Relaxed structures from a DFT study of Cr on Ru's site at the prismatic ⟨a⟩ edge dislocation in Ru (P63/mmc)

They can include metastable forms and reference structures, such as a clean host or a free molecule. Learned potentials proposed many of the starting structures, and made any amorphous part.

The defect in the dipole's cell (CrRu647), relaxed in PBEsol with the first 430 atoms held:
648
Lattice="36.5623 0 0 1.2785 27.9945 0 0 0 8.4954" pbc="T T T"
Ru 24.765 1.202 0.001
Ru 27.54 1.221 0.001
Ru 21.99 1.262 0.001
Ru 30.333 1.317 0.001
Ru 19.19 1.385 0.001
Ru 33.139 1.44 0.001
Ru 16.396 1.511 0.001
Ru 13.59 1.647 0.001
Ru 35.95 1.571 0.001
Ru 10.767 1.772 0.001
Ru 26.142 3.534 0.001
Ru 20.654 3.629 0.001
Ru 23.401 3.554 0.001
Ru 28.887 3.576 0.001
Ru 17.89 3.741 0.001
Ru 31.65 3.666 0.001
Ru 34.426 3.784 0.001
Ru 0.657 3.914 0.001
Ru 15.121 3.865 0.001
Ru 12.313 3.998 0.001
Ru 3.474 4.056 0.001
Ru 9.509 4.143 0.001
Ru 6.395 4.243 0.001
Ru 22.066 5.915 0.001
Ru 24.777 5.869 0.001
Ru 27.488 5.876 0.001
Ru 30.207 5.932 0.001
Ru 19.352 6 0.001
Ru 32.933 6.026 0.001
Ru 16.627 6.112 0.001
Ru 35.669 6.143 0.001
Ru 13.882 6.231 0.001
Ru 1.887 6.271 0.001
Ru 4.671 6.44 0
Ru 8.126 6.424 0.002
Ru 11.076 6.373 0.001
Ru 23.445 8.224 0.001
Ru 26.122 8.202 0.002
Ru 28.802 8.229 0.001
Ru 20.774 8.295 0.001
Ru 31.477 8.304 0.001
Ru 18.115 8.397 0.001
Ru 34.137 8.417 0.001
Ru 15.479 8.521 0.001
Ru 36.764 8.554 0.001
Ru 2.775 8.739 0.001
Ru 12.884 8.674 0.001
Ru 5.314 8.927 0
Ru 10.343 8.872 0.001
Ru 7.816 8.973 0
Ru 24.787 10.545 0.002
Ru 27.44 10.544 0.001
Ru 22.142 10.601 0.001
Ru 30.089 10.6 0.002
Ru 19.509 10.702 0.001
Ru 32.725 10.705 0.001
Ru 16.89 10.828 0.001
Ru 35.343 10.842 0.001
Ru 1.378 11.002 0.001
Ru 14.286 10.968 0.001
Ru 11.699 11.111 0
Ru 23.478 12.915 0.002
Ru 26.106 12.871 0.002
Ru 28.738 12.902 0.002
Ru 20.863 13.015 0.002
Ru 31.356 13.002 0.001
Ru 18.256 13.143 0.001
Ru 33.964 13.14 0.001
Ru 15.657 13.281 0.001
Ru 24.801 15.219 0.002
Ru 27.408 15.195 0.002
Ru 22.201 15.318 0.001
Ru 30.01 15.296 0.002
Ru 32.605 15.429 0.001
Ru 19.609 15.453 0.001
Ru 17.01 15.596 0.001
Ru 26.113 17.502 0.002
Ru 23.556 17.621 0.002
Ru 28.656 17.57 0.002
Ru 31.23 17.734 0.002
Ru 20.979 17.776 0.001
Ru 18.384 17.911 0.001
Ru 24.909 19.923 0.001
Ru 22.401 20.035 0.002
Ru 27.337 19.977 0.003
Ru 29.827 19.96 0.001
Ru 19.825 20.2 0.001
Ru 32.367 20.16 0.001
Ru 17.189 20.329 0.001
Ru 24.338 22.386 0.001
Ru 27.632 22.355 0.001
Ru 30.596 22.431 0.001
Ru 21.509 22.469 0.001
Ru 18.721 22.591 0.001
Ru 26.011 24.479 0.002
Ru 28.972 24.601 0.001
Ru 23.066 24.681 0.001
Ru 20.261 24.809 0.001
Ru 31.834 24.757 0.001
Ru 17.467 24.945 0.001
Ru 24.633 26.893 0.001
Ru 27.444 26.863 0.001
Ru 21.782 27.03 0.001
Ru 30.282 26.962 0.001
Ru 33.114 27.098 0.001
Ru 18.981 27.157 0.001
Ru 16.175 27.292 0.001
Ru 26.152 0.435 2.125
Ru 23.372 0.461 2.125
Ru 28.958 0.516 2.125
Ru 20.559 0.578 2.125
Ru 31.766 0.639 2.125
Ru 17.763 0.703 2.125
Ru 14.957 0.839 2.125
Ru 34.579 0.771 2.125
Ru 12.157 0.965 2.125
Ru 22.014 2.82 2.125
Ru 24.768 2.768 2.125
Ru 27.522 2.782 2.125
Ru 19.245 2.928 2.125
Ru 30.288 2.863 2.125
Ru 16.472 3.05 2.125
Ru 33.07 2.978 2.125
Ru 35.86 3.106 2.125
Ru 2.108 3.243 2.125
Ru 13.678 3.187 2.125
Ru 10.872 3.315 2.124
Ru 4.968 3.399 2.125
Ru 7.934 3.515 2.124
Ru 23.413 5.112 2.125
Ru 26.134 5.093 2.125
Ru 28.861 5.13 2.125
Ru 20.689 5.183 2.125
Ru 31.595 5.213 2.125
Ru 17.957 5.288 2.125
Ru 34.339 5.323 2.125
Ru 0.541 5.446 2.125
Ru 15.217 5.404 2.125
Ru 12.43 5.527 2.125
Ru 3.346 5.568 2.125
Ru 6.318 5.638 2.125
Ru 9.603 5.611 2.124
Ru 24.779 7.427 2.125
Ru 27.469 7.432 2.125
Ru 22.092 7.472 2.125
Ru 30.161 7.484 2.125
Ru 19.414 7.556 2.125
Ru 32.845 7.577 2.125
Ru 16.748 7.666 2.125
Ru 35.508 7.695 2.125
Ru 1.57 7.84 2.125
Ru 14.112 7.795 2.125
Ru 4.108 8.04 2.125
Ru 6.596 8.019 2.122
Ru 11.534 7.96 2.124
Ru 9.025 8.075 2.125
Ru 23.453 9.779 2.125
Ru 26.115 9.755 2.125
Ru 28.778 9.782 2.125
Ru 20.803 9.855 2.125
Ru 31.433 9.858 2.125
Ru 18.169 9.961 2.125
Ru 34.069 9.974 2.125
Ru 15.552 10.085 2.125
Ru 36.681 10.11 2.125
Ru 12.957 10.219 2.124
Ru 2.706 10.267 2.124
Ru 10.38 10.374 2.124
Ru 24.786 12.099 2.125
Ru 27.429 12.095 2.126
Ru 22.152 12.162 2.125
Ru 30.068 12.155 2.125
Ru 19.533 12.269 2.125
Ru 32.691 12.267 2.125
Ru 16.926 12.399 2.125
Ru 35.298 12.409 2.125
Ru 14.328 12.541 2.125
Ru 26.103 14.41 2.126
Ru 28.726 14.444 2.126
Ru 23.483 14.462 2.125
Ru 20.877 14.573 2.125
Ru 31.336 14.554 2.125
Ru 18.28 14.714 2.125
Ru 33.936 14.703 2.125
Ru 15.679 14.852 2.125
Ru 27.396 16.73 2.126
Ru 24.816 16.764 2.125
Ru 29.973 16.85 2.126
Ru 22.238 16.884 2.125
Ru 19.65 17.027 2.125
Ru 32.559 16.998 2.125
Ru 17.046 17.167 2.125
Ru 26.119 19.024 2.126
Ru 23.592 19.123 2.125
Ru 28.622 19.073 2.126
Ru 21.052 19.321 2.125
Ru 31.161 19.262 2.125
Ru 18.457 19.474 2.125
Ru 22.864 21.622 2.125
Ru 25.816 21.575 2.124
Ru 29.276 21.558 2.126
Ru 32.054 21.729 2.125
Ru 20.056 21.765 2.125
Ru 17.312 21.883 2.125
Ru 27.551 23.753 2.124
Ru 24.431 23.853 2.125
Ru 30.466 23.945 2.125
Ru 21.627 23.997 2.125
Ru 18.818 24.131 2.125
Ru 26.044 26.086 2.125
Ru 23.173 26.223 2.125
Ru 28.871 26.155 2.125
Ru 20.35 26.348 2.125
Ru 31.738 26.294 2.125
Ru 17.544 26.485 2.125
Ru 24.765 1.202 4.249
Ru 27.54 1.221 4.249
Ru 21.99 1.262 4.249
Ru 30.333 1.317 4.249
Ru 19.19 1.385 4.249
Ru 33.139 1.44 4.249
Ru 16.396 1.511 4.249
Ru 13.59 1.647 4.249
Ru 35.95 1.571 4.249
Ru 10.767 1.772 4.249
Ru 26.142 3.534 4.249
Ru 20.654 3.629 4.249
Ru 23.401 3.554 4.249
Ru 28.887 3.576 4.249
Ru 17.89 3.741 4.249
Ru 31.65 3.666 4.249
Ru 34.426 3.784 4.249
Ru 0.657 3.914 4.249
Ru 15.121 3.864 4.249
Ru 12.313 3.998 4.249
Ru 3.474 4.056 4.248
Ru 9.509 4.143 4.249
Ru 6.395 4.243 4.249
Ru 22.066 5.915 4.249
Ru 24.777 5.869 4.249
Ru 27.488 5.876 4.249
Ru 30.207 5.932 4.249
Ru 19.352 6 4.249
Ru 32.933 6.026 4.249
Ru 16.627 6.112 4.249
Ru 35.669 6.143 4.249
Ru 13.882 6.231 4.248
Ru 1.887 6.271 4.248
Ru 4.671 6.439 4.248
Ru 8.126 6.424 4.25
Ru 11.076 6.373 4.249
Ru 23.445 8.224 4.249
Ru 26.122 8.202 4.249
Ru 28.802 8.229 4.249
Ru 20.774 8.295 4.249
Ru 31.477 8.304 4.249
Ru 18.115 8.397 4.249
Ru 34.137 8.417 4.249
Ru 15.479 8.521 4.249
Ru 36.764 8.554 4.249
Ru 2.775 8.739 4.248
Ru 12.884 8.674 4.248
Ru 5.314 8.927 4.248
Ru 10.343 8.872 4.249
Ru 7.816 8.973 4.247
Ru 24.787 10.545 4.249
Ru 27.44 10.544 4.249
Ru 22.142 10.601 4.249
Ru 30.089 10.6 4.249
Ru 19.509 10.702 4.249
Ru 32.725 10.705 4.249
Ru 16.89 10.828 4.249
Ru 35.343 10.842 4.249
Ru 1.378 11.002 4.248
Ru 14.286 10.968 4.249
Ru 11.699 11.111 4.248
Ru 23.478 12.915 4.249
Ru 26.106 12.871 4.249
Ru 28.738 12.902 4.249
Ru 20.863 13.015 4.249
Ru 31.356 13.002 4.249
Ru 18.256 13.143 4.249
Ru 33.964 13.14 4.249
Ru 15.657 13.281 4.249
Ru 24.801 15.219 4.25
Ru 27.408 15.195 4.249
Ru 22.201 15.318 4.249
Ru 30.01 15.296 4.249
Ru 32.605 15.429 4.249
Ru 19.609 15.453 4.249
Ru 17.01 15.596 4.249
Ru 26.113 17.502 4.25
Ru 23.556 17.621 4.249
Ru 28.656 17.57 4.25
Ru 31.23 17.734 4.249
Ru 20.979 17.776 4.249
Ru 18.384 17.911 4.249
Ru 24.909 19.923 4.249
Ru 22.401 20.035 4.249
Ru 29.827 19.96 4.249
Ru 19.825 20.2 4.249
Ru 32.367 20.16 4.249
Ru 17.189 20.329 4.249
Ru 24.338 22.386 4.249
Ru 27.632 22.355 4.248
Ru 30.596 22.431 4.249
Ru 21.509 22.469 4.249
Ru 18.721 22.591 4.249
Ru 26.011 24.479 4.25
Ru 28.972 24.601 4.249
Ru 23.066 24.681 4.249
Ru 20.261 24.809 4.249
Ru 31.834 24.757 4.249
Ru 17.467 24.945 4.249
Ru 24.633 26.893 4.249
Ru 27.444 26.863 4.249
Ru 21.782 27.03 4.249
Ru 30.282 26.962 4.249
Ru 33.114 27.098 4.249
Ru 18.981 27.157 4.249
Ru 16.175 27.292 4.249
Ru 27.337 19.977 4.251
Ru 26.152 0.435 6.373
Ru 23.372 0.461 6.373
Ru 28.958 0.516 6.373
Ru 20.559 0.578 6.373
Ru 31.766 0.639 6.373
Ru 17.763 0.703 6.373
Ru 14.957 0.839 6.372
Ru 34.579 0.771 6.373
Ru 12.157 0.965 6.373
Ru 22.014 2.82 6.373
Ru 24.768 2.768 6.373
Ru 27.522 2.782 6.373
Ru 19.245 2.928 6.373
Ru 30.288 2.863 6.373
Ru 16.472 3.05 6.373
Ru 33.07 2.978 6.373
Ru 35.86 3.106 6.372
Ru 2.108 3.243 6.372
Ru 13.678 3.187 6.373
Ru 10.872 3.315 6.372
Ru 4.968 3.399 6.372
Ru 7.934 3.515 6.372
Ru 23.413 5.112 6.373
Ru 26.134 5.093 6.373
Ru 28.861 5.13 6.373
Ru 20.689 5.183 6.373
Ru 31.595 5.213 6.373
Ru 17.957 5.288 6.373
Ru 34.339 5.323 6.372
Ru 0.541 5.446 6.372
Ru 15.217 5.404 6.373
Ru 12.43 5.527 6.373
Ru 3.346 5.568 6.373
Ru 6.318 5.638 6.373
Ru 9.602 5.611 6.372
Ru 24.779 7.427 6.373
Ru 27.469 7.432 6.373
Ru 22.092 7.472 6.373
Ru 30.161 7.484 6.373
Ru 19.414 7.556 6.373
Ru 32.845 7.577 6.372
Ru 16.748 7.666 6.373
Ru 35.508 7.695 6.373
Ru 1.57 7.84 6.373
Ru 14.112 7.795 6.372
Ru 4.108 8.04 6.372
Ru 6.596 8.019 6.37
Ru 11.534 7.96 6.372
Ru 9.025 8.075 6.372
Ru 23.453 9.779 6.373
Ru 26.115 9.755 6.373
Ru 28.778 9.782 6.373
Ru 20.803 9.855 6.373
Ru 31.433 9.858 6.373
Ru 18.169 9.961 6.373
Ru 34.069 9.974 6.373
Ru 15.552 10.085 6.372
Ru 36.681 10.11 6.372
Ru 12.957 10.219 6.372
Ru 2.706 10.267 6.372
Ru 10.38 10.374 6.372
Ru 24.786 12.099 6.373
Ru 27.429 12.095 6.373
Ru 22.152 12.162 6.373
Ru 30.068 12.155 6.373
Ru 19.533 12.269 6.373
Ru 32.691 12.267 6.373
Ru 16.926 12.399 6.372
Ru 35.298 12.409 6.372
Ru 14.328 12.541 6.372
Ru 26.103 14.41 6.373
Ru 28.726 14.444 6.373
Ru 23.483 14.462 6.373
Ru 20.877 14.573 6.373
Ru 31.336 14.554 6.373
Ru 18.28 14.714 6.372
Ru 33.936 14.703 6.373
Ru 15.679 14.852 6.372
Ru 27.396 16.73 6.373
Ru 24.816 16.764 6.373
Ru 29.973 16.85 6.373
Ru 22.238 16.884 6.373
Ru 19.65 17.027 6.373
Ru 32.559 16.998 6.373
Ru 17.046 17.167 6.372
Ru 26.119 19.024 6.374
Ru 23.592 19.123 6.373
Ru 28.622 19.073 6.373
Ru 21.052 19.321 6.373
Ru 31.161 19.262 6.373
Ru 18.457 19.474 6.373
Ru 22.864 21.622 6.372
Ru 25.816 21.575 6.371
Ru 29.276 21.558 6.373
Ru 32.054 21.729 6.372
Ru 20.056 21.765 6.373
Ru 17.312 21.883 6.372
Ru 27.551 23.753 6.372
Ru 24.431 23.853 6.372
Ru 30.466 23.945 6.373
Ru 21.627 23.997 6.372
Ru 18.818 24.131 6.372
Ru 26.044 26.086 6.373
Ru 23.173 26.223 6.373
Ru 28.871 26.155 6.373
Ru 20.35 26.348 6.372
Ru 31.738 26.294 6.373
Ru 17.544 26.485 6.372
Ru 2.204 1.705 0.001
Ru 5.069 1.843 0.001
Ru 7.897 1.909 0.001
Ru 3.964 11.15 0
Ru 9.12 11.232 0
Ru 6.54 11.268 0
Ru 36.563 13.297 0.001
Ru 2.601 13.448 0.001
Ru 13.059 13.422 0.001
Ru 10.453 13.536 0.001
Ru 5.211 13.556 0
Ru 7.834 13.589 0
Ru 35.2 15.59 0.001
Ru 1.246 15.733 0.001
Ru 14.403 15.726 0.001
Ru 3.869 15.844 0.001
Ru 11.784 15.835 0.001
Ru 6.507 15.904 0
Ru 9.15 15.898 0.001
Ru 33.818 17.89 0.001
Ru 15.768 18.034 0.001
Ru 36.431 18.026 0.001
Ru 2.507 18.142 0.001
Ru 13.132 18.142 0.001
Ru 5.163 18.219 0.001
Ru 7.818 18.245 0.001
Ru 10.481 18.218 0.001
Ru 34.993 20.304 0.001
Ru 1.094 20.422 0.001
Ru 14.522 20.439 0.001
Ru 3.782 20.516 0.001
Ru 11.843 20.523 0.001
Ru 6.468 20.565 0.001
Ru 9.153 20.573 0.001
Ru 33.399 22.553 0.001
Ru 15.981 22.707 0.001
Ru 36.164 22.676 0.001
Ru 2.345 22.784 0.001
Ru 13.248 22.812 0.001
Ru 5.078 22.862 0.001
Ru 7.804 22.898 0.001
Ru 10.524 22.882 0.001
Ru 34.643 24.893 0.001
Ru 37.433 25.02 0.001
Ru 3.652 25.133 0.001
Ru 14.693 25.066 0.001
Ru 6.417 25.212 0.001
Ru 9.17 25.226 0.001
Ru 11.923 25.174 0.001
Ru 35.924 27.228 0.001
Ru 2.175 27.359 0.001
Ru 13.379 27.417 0.001
Ru 4.982 27.48 0.001
Ru 10.566 27.532 0.001
Ru 7.786 27.56 0.001
Ru 0.828 0.901 2.125
Ru 3.659 1.036 2.124
Ru 6.496 1.133 2.124
Ru 9.307 1.101 2.125
Ru 5.28 10.43 2.124
Ru 7.823 10.495 2.124
Ru 1.332 12.572 2.125
Ru 3.927 12.705 2.124
Ru 11.735 12.679 2.125
Ru 6.529 12.804 2.124
Ru 9.135 12.778 2.124
Ru 36.534 14.859 2.125
Ru 2.58 14.998 2.124
Ru 13.073 14.981 2.124
Ru 5.198 15.097 2.124
Ru 7.83 15.127 2.124
Ru 10.457 15.082 2.124
Ru 35.156 17.157 2.125
Ru 1.213 17.296 2.124
Ru 14.427 17.293 2.124
Ru 3.85 17.401 2.126
Ru 11.793 17.396 2.124
Ru 6.497 17.458 2.125
Ru 9.147 17.453 2.126
Ru 33.736 19.446 2.125
Ru 15.821 19.598 2.125
Ru 36.364 19.582 2.125
Ru 2.464 19.694 2.126
Ru 13.161 19.7 2.124
Ru 5.15 19.777 2.141
Ru 7.801 19.804 2.141
Ru 10.489 19.772 2.126
Ru 34.834 21.856 2.124
Ru 1.007 21.972 2.125
Ru 14.585 21.995 2.124
Ru 3.735 22.063 2.125
Ru 6.45 22.103 2.141
Ru 9.157 22.125 2.125
Ru 11.871 22.08 2.125
Ru 33.284 24.085 2.125
Ru 36.076 24.215 2.125
Ru 2.29 24.331 2.125
Ru 16.048 24.254 2.125
Ru 5.053 24.418 2.126
Ru 10.536 24.441 2.125
Ru 13.284 24.366 2.125
Ru 7.795 24.459 2.126
Ru 34.553 26.428 2.125
Ru 14.748 26.61 2.125
Ru 37.364 26.558 2.124
Ru 3.607 26.68 2.125
Ru 11.948 26.732 2.124
Ru 6.399 26.774 2.125
Ru 9.172 26.792 2.125
Ru 2.204 1.705 4.249
Ru 5.069 1.843 4.248
Ru 7.897 1.908 4.248
Ru 3.964 11.151 4.248
Ru 9.12 11.233 4.248
Ru 6.54 11.268 4.248
Ru 36.563 13.297 4.248
Ru 2.602 13.45 4.248
Ru 13.059 13.423 4.248
Ru 10.452 13.538 4.248
Ru 5.211 13.555 4.248
Ru 7.834 13.588 4.248
Ru 35.2 15.59 4.249
Ru 1.246 15.733 4.248
Ru 14.403 15.726 4.248
Ru 3.87 15.845 4.249
Ru 11.784 15.835 4.248
Ru 6.507 15.905 4.248
Ru 9.15 15.899 4.248
Ru 33.818 17.889 4.249
Ru 15.767 18.034 4.249
Ru 36.431 18.025 4.249
Ru 2.506 18.141 4.248
Ru 13.132 18.141 4.248
Ru 5.171 18.229 4.248
Ru 10.482 18.217 4.248
Ru 7.809 18.255 4.248
Ru 34.995 20.304 4.249
Ru 1.095 20.422 4.249
Ru 14.52 20.439 4.249
Ru 3.795 20.52 4.248
Ru 11.842 20.523 4.248
Cr 6.468 20.565 4.248
Ru 9.14 20.576 4.248
Ru 33.4 22.553 4.249
Ru 15.981 22.707 4.249
Ru 36.162 22.677 4.249
Ru 2.346 22.784 4.249
Ru 5.082 22.848 4.248
Ru 13.249 22.812 4.248
Ru 7.8 22.884 4.248
Ru 10.523 22.882 4.248
Ru 34.643 24.893 4.249
Ru 37.432 25.021 4.249
Ru 3.653 25.132 4.249
Ru 14.693 25.067 4.249
Ru 6.417 25.212 4.248
Ru 9.169 25.226 4.248
Ru 11.924 25.175 4.248
Ru 35.924 27.228 4.249
Ru 2.177 27.357 4.249
Ru 13.379 27.417 4.249
Ru 4.982 27.481 4.249
Ru 10.565 27.53 4.248
Ru 7.786 27.56 4.248
Ru 0.828 0.901 6.372
Ru 3.659 1.036 6.372
Ru 6.496 1.133 6.372
Ru 9.307 1.101 6.372
Ru 5.28 10.43 6.371
Ru 7.823 10.495 6.372
Ru 1.332 12.572 6.372
Ru 3.927 12.705 6.372
Ru 11.735 12.679 6.372
Ru 6.529 12.804 6.372
Ru 9.135 12.778 6.372
Ru 36.534 14.859 6.373
Ru 2.58 14.998 6.372
Ru 13.073 14.981 6.372
Ru 5.198 15.097 6.372
Ru 7.83 15.127 6.372
Ru 10.457 15.082 6.372
Ru 35.156 17.157 6.373
Ru 1.213 17.296 6.372
Ru 14.427 17.293 6.372
Ru 3.85 17.401 6.37
Ru 11.793 17.396 6.372
Ru 6.497 17.458 6.372
Ru 9.147 17.453 6.37
Ru 33.736 19.446 6.373
Ru 15.821 19.598 6.372
Ru 36.364 19.582 6.373
Ru 2.464 19.694 6.371
Ru 13.161 19.7 6.372
Ru 5.15 19.777 6.356
Ru 7.8 19.804 6.355
Ru 10.489 19.772 6.37
Ru 34.834 21.856 6.373
Ru 1.007 21.972 6.372
Ru 14.585 21.995 6.373
Ru 3.735 22.063 6.372
Ru 6.45 22.102 6.355
Ru 9.157 22.125 6.372
Ru 11.871 22.08 6.372
Ru 33.284 24.085 6.373
Ru 36.076 24.215 6.373
Ru 2.29 24.331 6.372
Ru 16.048 24.254 6.373
Ru 5.053 24.418 6.37
Ru 10.536 24.441 6.372
Ru 13.284 24.366 6.372
Ru 7.795 24.459 6.37
Ru 34.553 26.428 6.373
Ru 14.748 26.61 6.372
Ru 37.364 26.558 6.373
Ru 3.607 26.68 6.372
Ru 11.948 26.732 6.373
Ru 6.399 26.774 6.372
Ru 9.173 26.792 6.372

The defect in the perfect supercell (CrRu255), relaxed in PBEsol with the first 38 atoms held:
256
Lattice="21.528 0 0 10.764 18.6438 0 0 0 8.4954" pbc="T T T"
Ru 10.762 1.553 0
Ru 10.762 6.214 0
Ru 9.417 8.544 0
Ru 12.108 8.544 0
Ru 16.144 10.874 0
Ru 26.908 10.874 0
Ru 20.181 13.205 0
Ru 22.872 13.205 0
Ru 21.526 15.535 0
Ru 10.766 3.108 2.124
Ru 10.766 7.769 2.124
Ru 6.729 10.1 2.124
Ru 14.802 10.1 2.124
Ru 18.839 12.43 2.124
Ru 21.53 12.43 2.124
Ru 24.221 12.43 2.124
Ru 20.184 14.761 2.124
Ru 22.875 14.761 2.124
Ru 21.53 17.091 2.124
Ru 10.762 1.553 4.248
Ru 10.762 6.214 4.248
Ru 9.417 8.544 4.248
Ru 12.108 8.544 4.248
Ru 16.144 10.874 4.248
Ru 26.908 10.874 4.248
Ru 20.181 13.205 4.248
Ru 22.872 13.205 4.248
Ru 21.526 15.535 4.248
Ru 10.766 3.108 6.372
Ru 10.766 7.769 6.372
Ru 6.729 10.1 6.372
Ru 14.802 10.1 6.372
Ru 18.839 12.43 6.372
Ru 21.53 12.43 6.372
Ru 24.221 12.43 6.372
Ru 20.184 14.761 6.372
Ru 22.875 14.761 6.372
Ru 21.53 17.091 6.372
Ru 2.671 1.558 0.001
Ru 5.377 1.553 0.001
Ru 8.068 1.552 0.001
Ru 13.456 1.552 0
Ru 16.146 1.552 0.001
Ru 18.851 1.558 0
Cr 21.524 1.551 0
Ru 4.032 3.882 0.001
Ru 6.725 3.883 0.001
Ru 9.416 3.883 0
Ru 12.108 3.883 0
Ru 14.799 3.883 0.001
Ru 17.492 3.881 0.001
Ru 20.185 3.863 0.001
Ru 22.868 3.864 0.001
Ru 5.379 6.213 0.001
Ru 8.071 6.213 0
Ru 13.453 6.213 0
Ru 16.144 6.213 0.001
Ru 18.836 6.212 0.001
Ru 21.526 6.211 0.001
Ru 24.216 6.211 0.001
Ru 6.725 8.544 0
Ru 14.799 8.544 0
Ru 17.491 8.541 0.001
Ru 20.181 8.542 0.001
Ru 22.871 8.542 0.001
Ru 25.561 8.541 0.001
Ru 8.071 10.875 0
Ru 10.762 10.875 0
Ru 13.453 10.875 0
Ru 18.835 10.873 0
Ru 21.526 10.874 0
Ru 24.216 10.873 0.001
Ru 9.416 13.206 0.001
Ru 12.107 13.205 0.001
Ru 14.797 13.207 0.001
Ru 17.489 13.205 0
Ru 25.563 13.205 0
Ru 28.255 13.207 0
Ru 10.761 15.538 0.001
Ru 13.452 15.537 0.001
Ru 16.143 15.537 0.001
Ru 18.834 15.536 0
Ru 24.217 15.536 0
Ru 26.908 15.536 0.001
Ru 29.6 15.537 0.001
Ru 12.093 17.879 0.001
Ru 14.796 17.867 0.001
Ru 17.488 17.866 0.001
Ru 20.18 17.866 0.001
Ru 22.872 17.866 0
Ru 25.564 17.866 0.001
Ru 28.255 17.866 0.001
Ru 30.957 17.878 0
Ru 1.332 0.787 2.108
Ru 4.035 0.778 2.123
Ru 6.728 0.778 2.125
Ru 9.419 0.779 2.124
Ru 12.112 0.778 2.124
Ru 14.804 0.778 2.125
Ru 17.496 0.778 2.123
Ru 20.199 0.787 2.107
Ru 2.69 3.107 2.124
Ru 5.383 3.108 2.125
Ru 8.074 3.108 2.125
Ru 13.458 3.108 2.125
Ru 16.149 3.107 2.124
Ru 18.843 3.106 2.124
Ru 21.53 3.091 2.108
Ru 4.037 5.438 2.125
Ru 6.729 5.438 2.124
Ru 9.42 5.439 2.124
Ru 12.112 5.439 2.124
Ru 14.803 5.438 2.124
Ru 17.494 5.438 2.124
Ru 20.186 5.435 2.123
Ru 22.874 5.436 2.123
Ru 5.383 7.768 2.125
Ru 8.075 7.769 2.124
Ru 13.457 7.769 2.124
Ru 16.148 7.769 2.124
Ru 18.84 7.768 2.124
Ru 21.53 7.766 2.125
Ru 24.22 7.768 2.125
Ru 9.42 10.1 2.124
Ru 12.111 10.1 2.124
Ru 17.494 10.099 2.124
Ru 20.185 10.099 2.124
Ru 22.875 10.099 2.125
Ru 25.566 10.098 2.124
Ru 8.075 12.431 2.125
Ru 10.766 12.431 2.124
Ru 13.456 12.431 2.124
Ru 16.147 12.431 2.124
Ru 26.913 12.431 2.124
Ru 9.42 14.762 2.125
Ru 12.111 14.762 2.124
Ru 14.801 14.762 2.124
Ru 17.493 14.761 2.124
Ru 25.566 14.761 2.124
Ru 28.258 14.762 2.125
Ru 10.766 17.096 2.124
Ru 13.454 17.094 2.123
Ru 16.145 17.093 2.125
Ru 18.838 17.091 2.125
Ru 24.221 17.091 2.124
Ru 26.914 17.093 2.125
Ru 29.605 17.094 2.123
Ru 2.684 1.555 4.248
Ru 5.378 1.552 4.248
Ru 8.07 1.552 4.248
Ru 13.454 1.552 4.248
Ru 16.145 1.552 4.248
Ru 18.84 1.555 4.248
Ru 21.526 1.552 4.249
Ru 4.033 3.882 4.249
Ru 6.724 3.882 4.248
Ru 9.416 3.883 4.248
Ru 12.107 3.883 4.248
Ru 14.8 3.882 4.248
Ru 17.491 3.882 4.248
Ru 20.18 3.877 4.249
Ru 22.871 3.877 4.249
Ru 5.379 6.212 4.248
Ru 8.071 6.213 4.248
Ru 13.453 6.213 4.248
Ru 16.145 6.213 4.248
Ru 18.836 6.212 4.248
Ru 21.526 6.21 4.248
Ru 24.216 6.212 4.248
Ru 6.725 8.544 4.248
Ru 14.799 8.544 4.248
Ru 17.49 8.543 4.248
Ru 20.181 8.542 4.248
Ru 22.871 8.542 4.248
Ru 25.561 8.543 4.248
Ru 8.071 10.874 4.248
Ru 10.762 10.875 4.248
Ru 13.453 10.875 4.248
Ru 18.835 10.874 4.248
Ru 21.526 10.874 4.248
Ru 24.217 10.874 4.248
Ru 9.417 13.206 4.248
Ru 12.107 13.206 4.248
Ru 14.798 13.206 4.248
Ru 17.489 13.205 4.248
Ru 25.563 13.205 4.248
Ru 28.254 13.206 4.248
Ru 10.762 15.537 4.248
Ru 13.452 15.537 4.248
Ru 16.143 15.537 4.248
Ru 18.835 15.536 4.248
Ru 24.217 15.535 4.248
Ru 26.909 15.537 4.248
Ru 29.599 15.537 4.248
Ru 12.102 17.869 4.249
Ru 14.796 17.867 4.248
Ru 17.488 17.866 4.248
Ru 20.18 17.866 4.248
Ru 22.872 17.866 4.248
Ru 25.564 17.866 4.248
Ru 28.256 17.867 4.248
Ru 30.949 17.869 4.248
Ru 1.332 0.786 6.388
Ru 4.035 0.779 6.374
Ru 6.728 0.778 6.372
Ru 9.419 0.778 6.372
Ru 12.113 0.778 6.372
Ru 14.804 0.778 6.372
Ru 17.496 0.778 6.374
Ru 20.2 0.787 6.391
Ru 2.689 3.106 6.373
Ru 5.383 3.108 6.373
Ru 8.074 3.108 6.372
Ru 13.458 3.108 6.372
Ru 16.149 3.108 6.372
Ru 18.842 3.106 6.373
Ru 21.53 3.091 6.388
Ru 4.037 5.438 6.373
Ru 6.729 5.438 6.372
Ru 9.42 5.439 6.372
Ru 12.112 5.439 6.372
Ru 14.803 5.438 6.372
Ru 17.494 5.438 6.373
Ru 20.186 5.435 6.375
Ru 22.874 5.436 6.374
Ru 5.383 7.768 6.372
Ru 8.075 7.769 6.372
Ru 13.457 7.769 6.372
Ru 16.148 7.769 6.372
Ru 18.84 7.768 6.372
Ru 21.53 7.766 6.372
Ru 24.22 7.768 6.372
Ru 9.42 10.1 6.372
Ru 12.111 10.1 6.372
Ru 17.494 10.099 6.372
Ru 20.185 10.099 6.372
Ru 22.875 10.099 6.372
Ru 25.566 10.098 6.372
Ru 8.075 12.431 6.372
Ru 10.766 12.431 6.372
Ru 13.457 12.431 6.372
Ru 16.147 12.431 6.372
Ru 26.913 12.431 6.372
Ru 9.42 14.762 6.372
Ru 12.111 14.762 6.373
Ru 14.801 14.762 6.372
Ru 17.493 14.761 6.372
Ru 25.567 14.761 6.372
Ru 28.258 14.762 6.372
Ru 10.766 17.095 6.373
Ru 13.454 17.094 6.375
Ru 16.145 17.093 6.372
Ru 18.838 17.091 6.372
Ru 24.221 17.091 6.372
Ru 26.914 17.093 6.372
Ru 29.605 17.094 6.374
